Relaxed structures: amorphous In77Hf16Ga7 oxide

A learned potential made each cell by melting and quenching, and DFT then relaxed it at 0 K.

A cell of the glass, with its volume free (Ga3Hf6In29O60), relaxed in r2SCAN+rVV10:
98
Lattice="10.9455 0 0 0 10.9455 0 0 0 10.9455" pbc="T T T"
O 10.234 6.22 0.04
O 7.586 7.827 0.067
O 5.847 1.828 0.202
Hf 0.409 7.845 0.194
O 8.946 2.942 0.323
O 1.831 9.861 0.671
O 10.94 0.753 0.815
O 4.529 7.304 0.806
In 6.337 6.266 0.969
O 8.185 10.652 1.295
In 10.915 4.701 1.391
In 3.213 5.867 1.44
O 10.214 8.926 1.449
Hf 6.179 0.299 1.566
In 3.363 2.796 1.748
O 1.608 7.202 1.668
In 9.26 1.741 2.017
O 4.846 4.518 1.957
O 1.958 4.407 2.153
In 8.191 8.634 2.238
O 4.582 1.199 2.541
In 0.66 10.382 2.482
O 7.699 6.429 2.552
O 7.293 1.627 2.664
O 6.142 9.423 2.652
O 10.074 3.548 2.948
O 10.495 6.091 3.125
Ga 0.828 7.327 3.389
O 10.305 0.718 3.516
O 2.482 10.507 3.626
O 2.492 2.384 3.7
In 5.433 4.451 3.905
Hf 8.807 5.314 3.952
O 7.395 3.913 4.122
O 0.181 8.95 4.067
O 2.41 7.442 4.28
Hf 3.722 0.959 4.386
In 0.731 3.283 4.385
O 8.209 9.105 4.373
Ga 6.364 9.422 4.51
In 6.841 1.874 4.594
O 4.974 6.143 4.822
O 5.655 0.167 4.918
O 4.899 2.772 5.147
In 1.928 9.317 5.239
O 8.169 6.462 5.432
In 9.993 0.25 5.472
O 9.98 4.366 5.558
O 1.627 4.813 5.585
O 0.63 1.667 5.787
In 3.119 6.253 5.778
O 8.315 1.71 5.997
O 5.651 8.521 5.976
O 3.178 0.177 6.257
In 8.947 8.186 6.29
In 6.287 6.54 6.534
O 0.746 10.217 6.801
O 8.885 10.16 6.839
In 8.524 3.681 6.913
O 6.697 4.51 6.863
O 10.775 7.213 6.891
O 2.734 8.162 6.91
Hf 0.291 5.171 7.137
In 4.899 3.502 7.189
In 4.304 9.552 7.288
O 4.391 5.595 7.379
Hf 1.611 1.168 7.459
In 7.573 0.652 7.752
O 0.676 3.166 7.942
O 3.243 2.43 8.03
O 7.619 7.553 8.05
In 0.949 8.571 8.091
O 5.764 10.63 8.18
O 1.808 5.616 8.315
O 9.551 4.958 8.356
O 5.964 2.315 8.495
O 8.539 2.381 8.582
O 4.729 8.221 9.02
In 3.583 6.492 9.081
O 2.87 10.725 9.086
O 0.414 0.843 9.16
In 2.253 3.728 9.428
In 6.655 9.033 9.507
O 7.986 10.632 9.524
In 4.619 1.035 9.558
In 10.275 2.721 9.596
In 8.582 6.376 9.59
O 10.44 8.803 9.572
O 2.063 7.837 9.849
In 7.138 3.078 10.17
O 7.002 5.142 10.3
O 3.575 4.944 10.459
Ga 1.625 0.494 10.576
In 9.604 10.417 10.674
O 0.711 3.628 10.765
In 3.614 9.018 10.835
O 2.904 1.869 10.862
O 5.26 10.233 10.919

A cell of the glass, with its volume free (Ga2Hf6In30O60), relaxed in r2SCAN+rVV10:
98
Lattice="10.8826 0 0 0 10.8826 0 0 0 10.8826" pbc="T T T"
Ga 4.905 0.779 0.009
O 0.11 1.234 0.258
O 6.535 1.707 0.314
In 8.832 5.582 0.331
O 3.091 0.072 0.38
In 6.111 3.72 0.368
O 8.272 3.636 0.476
O 8.055 7.699 0.453
O 5.314 8.01 0.571
O 8.67 0.166 1.015
O 6.471 5.71 1.031
O 10.516 9.036 1.047
In 2.403 4.833 1.07
O 2.319 8.631 1.398
O 4.259 3.591 1.518
O 0.787 6.297 1.647
Ga 10.629 0.003 1.653
O 5.167 0.16 1.821
O 1.195 3.449 2.244
In 7.121 0.943 2.289
O 9.066 5.889 2.355
In 9.23 7.988 2.399
Hf 3.333 10.234 2.398
O 1.436 0.28 2.528
In 5.939 7.266 2.475
O 3.401 5.915 2.721
In 10.687 4.768 2.976
O 8.468 2.452 3.14
In 1.876 7.297 3.18
O 4.625 8.74 3.166
Hf 4.458 4.298 3.358
O 7.509 8.305 3.433
O 9.841 10.65 3.41
In 1.954 2.008 3.565
O 5.815 5.695 4.023
O 10.638 7.991 3.958
O 3.591 0.615 4.09
O 5.82 2.928 4.071
O 2.293 9.128 4.12
O 7.038 0.238 4.306
O 3.041 3.559 4.542
In 7.606 3.977 4.496
O 1.069 5.814 4.58
In 9.372 1.391 4.696
O 9.55 4.615 4.687
In 0.449 9.893 4.678
In 5.331 1.172 5.119
In 4.145 8.879 5.107
O 0.756 1.209 5.17
In 7.703 9.326 5.266
In 10.071 6.49 5.427
O 3.426 7.024 5.93
In 2.358 5.019 5.995
O 8.347 2.564 6.101
In 5.483 6.183 6.141
O 5.967 8.241 6.101
O 7.124 5.029 6.324
O 8.839 7.911 6.31
O 9.304 10.736 6.285
O 0.798 9.065 6.644
O 4.156 1.759 6.726
In 2.096 1.667 6.761
O 6.359 10.764 6.833
O 1.457 3.564 7.146
O 3.706 9.562 7.052
O 4.207 4.742 7.172
O 9.945 5.59 7.363
In 7.881 1.097 7.492
Hf 2.314 8.147 7.483
In 8.307 4.156 7.765
O 1.776 6.208 7.861
Hf 5.572 9.311 7.986
In 10.603 10.342 8.018
In 4.953 3.014 8.183
In 9.028 7.259 8.285
O 1.304 0.734 8.408
O 6.931 2.675 8.506
In 0.405 4.559 8.708
O 4.663 7.478 8.744
O 9.764 3.134 8.89
O 7.213 8.45 8.921
O 8.886 0.287 9.119
In 3.405 5.518 9.052
O 7.845 5.782 9.249
O 10.181 8.695 9.281
O 1.955 8.687 9.377
O 5.292 4.903 9.687
O 5.132 10.245 9.656
O 4.035 2.086 9.797
O 1.961 3.883 10.055
O 10.576 6.143 10.099
Hf 6.244 6.828 10.127
In 1.968 1.635 10.236
In 9.074 1.955 10.527
In 8.53 9.512 10.453
In 3.664 8.839 10.591
O 2.657 6.534 10.676
Hf 0.831 7.672 10.855

A cell of the glass, with its volume free (Ga3Hf6In29O60), relaxed in r2SCAN+rVV10:
98
Lattice="10.954 0 0 0 10.954 0 0 0 10.954" pbc="T T T"
O 6.434 0.226 0.032
O 9.188 2.363 0.341
In 7.147 2.033 0.375
O 2.882 6.733 0.483
O 4.44 9.154 0.503
Hf 0.043 9.683 0.544
O 3.31 1.313 1.118
Ga 1.006 6.41 1.146
O 5.478 5.364 1.243
O 9.136 8.521 1.242
O 0.669 3.062 1.341
In 3.503 4.905 1.632
O 10.35 5.489 1.734
O 0.891 8.188 1.846
In 2.974 8.493 1.806
In 6.071 7.663 1.884
In 10.26 1.621 2.277
O 6.722 2.788 2.265
O 0.058 10.633 2.355
O 1.877 5.577 2.635
Ga 8.516 9.73 2.586
O 8.44 0.582 2.688
In 9.296 6.843 2.797
O 7.344 6.349 2.866
In 6.203 4.594 3.117
O 4.413 7.746 3.093
O 6.778 9.271 3.082
In 3.373 1.46 3.172
O 2.841 10.184 3.321
In 0.513 4.261 3.411
O 4.126 3.763 3.523
O 1.522 2.231 3.701
O 9.747 3.087 3.661
O 9.535 8.703 3.823
In 7.01 1.466 3.875
O 5.104 0.737 4.045
In 4.863 9.607 4.039
In 0.768 9.525 4.098
O 10.026 5.718 4.484
O 1.887 7.927 4.93
O 6.83 4.485 5.026
O 10.933 0.2 5.15
Ga 0.93 1.751 5.371
In 8.924 4.058 5.414
O 1.437 4.605 5.461
In 3.477 4.237 5.6
O 7.784 2.082 5.691
In 8.557 8.519 5.671
O 4.183 6.256 5.809
In 0.471 6.537 5.822
O 7.747 10.362 5.903
O 4.797 9.222 6.081
O 10.504 8.456 6.278
O 10.493 2.607 6.352
O 7.886 6.809 6.43
In 9.319 0.733 6.485
O 2.411 2.125 6.455
Hf 3.219 7.972 6.532
In 6.06 5.758 6.581
O 5.052 3.867 7.112
O 5.328 1.256 7.178
O 2.156 9.763 7.156
In 6.175 10.35 7.345
O 7.996 4.261 7.367
O 10.388 5.37 7.351
In 3.285 0.509 7.533
Hf 6.815 2.645 7.504
In 0.804 3.782 7.566
O 1.498 7.267 7.562
O 10.533 10.875 8.01
O 2.579 4.658 8.147
Hf 0.391 9.026 8.071
Hf 8.74 6.105 8.22
O 8.167 1.412 8.336
O 3.884 7.318 8.416
O 6.532 6.178 8.591
O 6.941 8.976 8.586
O 9.572 7.879 8.803
O 4.477 10.194 8.809
In 4.1 3.524 8.992
O 3.201 1.631 9.335
O 0.339 2.886 9.448
In 2.238 6.419 9.366
In 9.92 1.197 9.567
In 5.194 8.297 9.581
O 6.173 3.243 9.688
O 1.02 8.774 9.991
O 8.625 5.202 10.078
In 8.235 8.821 10.164
In 6.597 5.298 10.442
O 0.587 5.765 10.393
O 9.33 10.47 10.648
In 4.433 0.177 10.692
O 0.785 0.514 10.826
O 3.127 3.879 10.842
Hf 1.863 2.198 10.896
O 6.705 7.501 10.901
In 10.235 4.223 10.952

A cell of the glass, with its volume free (Ga3Hf6In29O60), relaxed in r2SCAN+rVV10:
98
Lattice="10.9048 0 0 0 10.9048 0 0 0 10.9048" pbc="T T T"
O 0.427 8.058 0.159
In 9.705 1.313 0.336
O 1.139 5.391 0.409
In 1.326 3.406 0.485
Ga 3.578 0.981 0.685
O 3.057 7.907 0.739
O 5.161 1.827 0.826
O 4.118 5.481 0.76
In 8.394 3.99 0.937
O 6.385 4.415 1.3
In 9.701 8.693 1.314
O 6.733 10.109 1.28
O 2.656 10.455 1.505
O 2.537 2.214 1.618
O 10.514 2.979 1.604
O 10.24 10.651 1.707
In 1.377 6.764 1.828
O 8.224 1.868 1.93
In 6.33 1.207 2.393
O 8.112 7.878 2.391
Hf 5.256 5.577 2.505
O 5.202 7.573 2.564
O 9.034 4.741 2.708
In 3.406 8.918 2.79
O 10.718 7.632 2.968
Hf 6.573 9.006 2.959
In 1.888 0.838 3.063
O 4.867 10.334 3.224
In 9.253 0.599 3.363
O 2.645 7.107 3.404
Hf 10.43 3.555 3.629
O 1.083 4.763 3.661
In 8.878 6.48 3.745
O 4.082 4.679 3.826
O 0.261 1.662 3.921
O 7.303 10.765 3.859
O 6.774 5.686 4.14
O 1.869 9.868 4.096
O 5.947 2.291 4.266
O 3.325 1.29 4.627
O 8.934 2.326 4.681
Hf 2.493 5.66 4.817
In 0.31 8.673 4.889
In 7.443 3.714 5.033
O 6.404 8.59 4.98
O 9.733 10.254 5.005
In 5.349 0.069 5.18
O 9.444 4.814 5.225
In 4.228 3.039 5.291
O 9.364 7.604 5.449
In 5.918 6.699 5.906
O 1.161 6.798 5.886
In 2.167 0.177 6.05
O 3.879 6.732 6.051
In 8.043 9.108 6.134
O 2.706 4.146 6.233
In 9.707 1.106 6.288
O 5.796 4.279 6.281
O 3.936 9.782 6.375
In 10.236 6.092 6.678
O 1.101 9.358 6.813
O 0.673 1.418 6.932
O 6.167 0.647 6.987
In 2.715 8.068 7.186
O 7.07 7.62 7.395
O 3.286 1.382 7.461
O 8.548 2.369 7.491
O 8.67 10.499 7.486
Ga 6.171 4.239 8.083
O 7.848 5.008 8.074
In 2.59 4.585 8.212
O 0.251 4.833 8.156
In 4.479 10.712 8.242
O 9.933 7.452 8.331
Hf 7.364 1.173 8.703
In 1.64 1.437 8.809
In 9.479 3.716 8.844
O 2.35 6.542 8.899
In 9.886 9.555 8.92
O 5.904 2.695 9.031
O 4.807 5.236 8.978
O 3.613 8.74 9.039
In 7.877 6.801 9.202
O 6.14 10.556 9.429
O 0.627 10.546 9.59
In 0.219 6.378 9.746
O 2.838 3.277 9.818
O 8.678 0.157 9.911
O 3.178 0.363 9.938
O 0.133 2.45 9.881
O 8.274 2.687 10.214
Hf 4.129 6.944 10.156
O 6.032 7.604 10.26
O 9.203 5.444 10.38
O 8.545 8.508 10.376
Ga 6.848 9.327 10.55
In 2.089 9.44 10.527
In 4.893 3.665 10.696

A cell of the glass, with its volume free (Ga2Hf7In30O62), relaxed in r2SCAN+rVV10:
101
Lattice="10.9374 0 0 0 10.9374 0 0 0 10.9374" pbc="T T T"
O 4.767 10.074 0.026
O 8.498 10.785 0.225
O 6.166 4.273 0.478
In 7.913 5.459 0.744
In 1.458 5.656 0.782
O 1.815 9.958 0.821
O 9.098 3.482 0.937
Hf 4.832 5.845 0.928
O 4.061 1.758 0.986
O 8.623 7.352 0.991
In 0.244 2.876 1.128
In 5.68 0.391 1.518
In 3.231 8.596 1.508
O 10.478 0.963 1.613
O 2.922 6.593 1.971
O 1.701 3.961 2.119
O 10.773 5.932 2.204
O 5.606 7.17 2.173
O 7.328 1.541 2.301
O 7.093 9.711 2.268
Hf 8.693 10.886 2.286
O 10.002 9.364 2.445
O 4.559 4.573 2.605
O 4.561 9.732 2.62
In 0.849 10.503 2.586
In 3.442 2.804 2.833
O 7.889 5.148 2.88
In 9.46 7.408 2.923
In 8.474 3.159 2.969
O 2.161 1.086 3.323
O 10.56 3.091 3.494
O 4.945 1.387 3.561
Ga 0.333 4.859 3.642
Hf 6.091 8.524 3.556
O 2.081 9.087 3.584
In 3.552 5.859 3.931
In 3.693 10.744 4.166
O 8.545 0.405 4.346
O 7.662 7.41 4.294
In 6.717 5.297 4.615
O 1.622 5.842 4.597
O 4.536 7.623 4.658
O 0.205 10.838 4.708
In 6.596 1.212 4.81
O 2.585 3.283 4.793
O 10.488 7.849 4.793
O 7.493 3.21 4.917
In 0.947 1.986 4.952
O 5.848 10.033 5.079
O 10.054 5.194 5.224
Hf 1.054 9.004 5.338
O 4.848 4.994 5.419
O 2.893 10.085 5.945
Hf 9.563 0.064 6.087
In 8.978 7.244 6.132
O 10.176 1.999 6.245
In 9.009 3.751 6.426
O 8.526 9.246 6.407
O 4.797 1.612 6.495
In 3.746 3.567 6.508
In 0.829 5.728 6.516
In 3.996 8.139 6.546
O 7.583 5.748 6.613
O 1.934 7.691 6.83
O 7.453 0.816 6.944
O 0.114 9.863 6.975
O 1.947 1.859 7.133
In 6.712 9.768 7.089
Hf 3.234 0.359 7.568
O 2.358 4.717 7.614
O 10.623 4.303 7.777
O 10.358 6.932 7.767
O 4.763 9.697 7.826
Hf 6.149 2.014 8.047
O 7.642 3.382 7.992
O 4.756 6.892 8.045
O 5.124 3.881 8.334
In 6.622 5.496 8.485
In 0.77 8.557 8.563
In 0.771 2.75 8.673
O 7.169 8.799 8.924
O 2.221 10.187 8.877
O 4.155 1.434 9.05
In 3.116 6.003 9.053
O 9.898 1.715 9.17
Ga 10.432 5.565 9.204
O 8.633 5.211 9.675
O 1.129 6.671 9.745
In 5.254 8.462 9.668
O 10.365 9.215 9.922
O 6.576 1.821 9.996
In 8.404 2.879 9.998
O 6.221 6.539 10.331
In 4.761 3.061 10.439
O 0.407 4.268 10.38
In 10.552 0.219 10.47
O 1.316 1.636 10.473
In 8.427 8.809 10.541
In 3.009 0.324 10.637
O 3.416 4.724 10.694
O 3.733 7.425 10.663

A cell of the glass, with its volume free (Ga3Hf6In29O60), relaxed in r2SCAN+rVV10:
98
Lattice="10.9491 0 0 0 10.9491 0 0 0 10.9491" pbc="T T T"
O 8.424 8.605 0.006
In 3.724 10.399 0.164
O 0.061 10.731 0.436
In 6.658 2.266 0.539
O 2.431 1.273 0.595
O 5.636 0.059 0.793
In 3.438 3.296 0.774
In 10.751 5.445 0.914
In 9.741 1.468 0.976
In 6.068 6.154 1.241
O 1.642 6.359 1.201
In 7.255 9.8 1.225
In 10.158 8.813 1.302
O 4.208 5.249 1.48
O 5.066 2.436 1.951
O 10.221 3.841 2.044
O 6.853 4.48 2.11
O 9.727 6.866 2.078
O 6.319 8.014 2.051
O 3.349 10.155 2.219
In 1.385 0.087 2.268
O 8.08 1.998 2.3
O 8.972 10.2 2.404
O 2.355 3.625 2.582
In 4.872 0.497 2.807
O 0.799 8.951 2.769
O 10.729 1.307 2.878
Hf 2.762 5.666 2.876
In 8.527 3.944 3.189
In 5.445 3.677 3.63
O 6.662 10.553 3.555
In 0.601 3.303 3.693
O 3.592 7.397 3.718
O 0.926 5.531 3.805
Hf 8.821 0.685 3.851
In 10.73 7.264 3.872
In 5.646 8.399 3.916
O 2.064 0.159 4.348
O 4.045 4.895 4.397
In 2.475 9.07 4.373
O 4.67 1.808 4.519
O 9.607 2.858 4.8
O 7.235 4.502 4.824
O 4.577 9.861 4.88
O 7.316 1.504 5.048
O 8.94 7.508 4.975
Ga 2.94 1.485 5.268
O 9.845 0.1 5.504
O 1.5 2.587 5.469
O 0.619 8.402 5.471
Hf 5.909 0.237 5.703
O 5.954 7.203 5.662
In 4.011 6.241 5.954
In 7.892 6.167 6.102
O 7.263 9.669 6.138
In 7.755 3.034 6.33
In 9.511 9.116 6.291
O 3.092 8.195 6.366
O 2.025 5.718 6.533
O 3.959 0.688 6.642
In 10.837 1.85 6.629
Ga 6.365 8.419 7.13
Hf 1.266 7.451 7.215
O 5.88 3.109 7.342
O 8.194 4.704 7.59
O 10.256 7.403 7.578
In 3.387 9.887 7.647
O 6.217 0.508 7.787
O 8.972 2.045 7.771
O 0.183 3.688 7.911
O 4.59 5.573 7.908
O 7.533 7.271 7.901
O 2.905 2.693 8.091
O 0.705 0.784 8.267
In 2.137 4.574 8.268
O 5.066 8.806 8.319
O 1.623 9.117 8.337
Hf 4.652 1.862 8.391
O 9.261 9.768 8.369
In 8.034 0.442 8.741
In 6.264 4.562 8.864
Hf 9.498 3.812 9.08
O 2.212 6.596 9.054
O 3.666 0.254 9.262
In 4.392 7.109 9.32
In 9.07 7.507 9.327
In 0.142 10.076 9.377
In 1.481 2.024 9.725
O 7.671 3.457 10.045
O 9.77 5.588 10.033
O 5.007 2.861 10.143
O 6.07 6.21 10.169
O 10.428 2.576 10.368
O 1.986 3.979 10.358
O 0.139 8.15 10.44
Ga 1.826 7.437 10.679
O 8.038 0.684 10.8
O 3.437 8.345 10.751
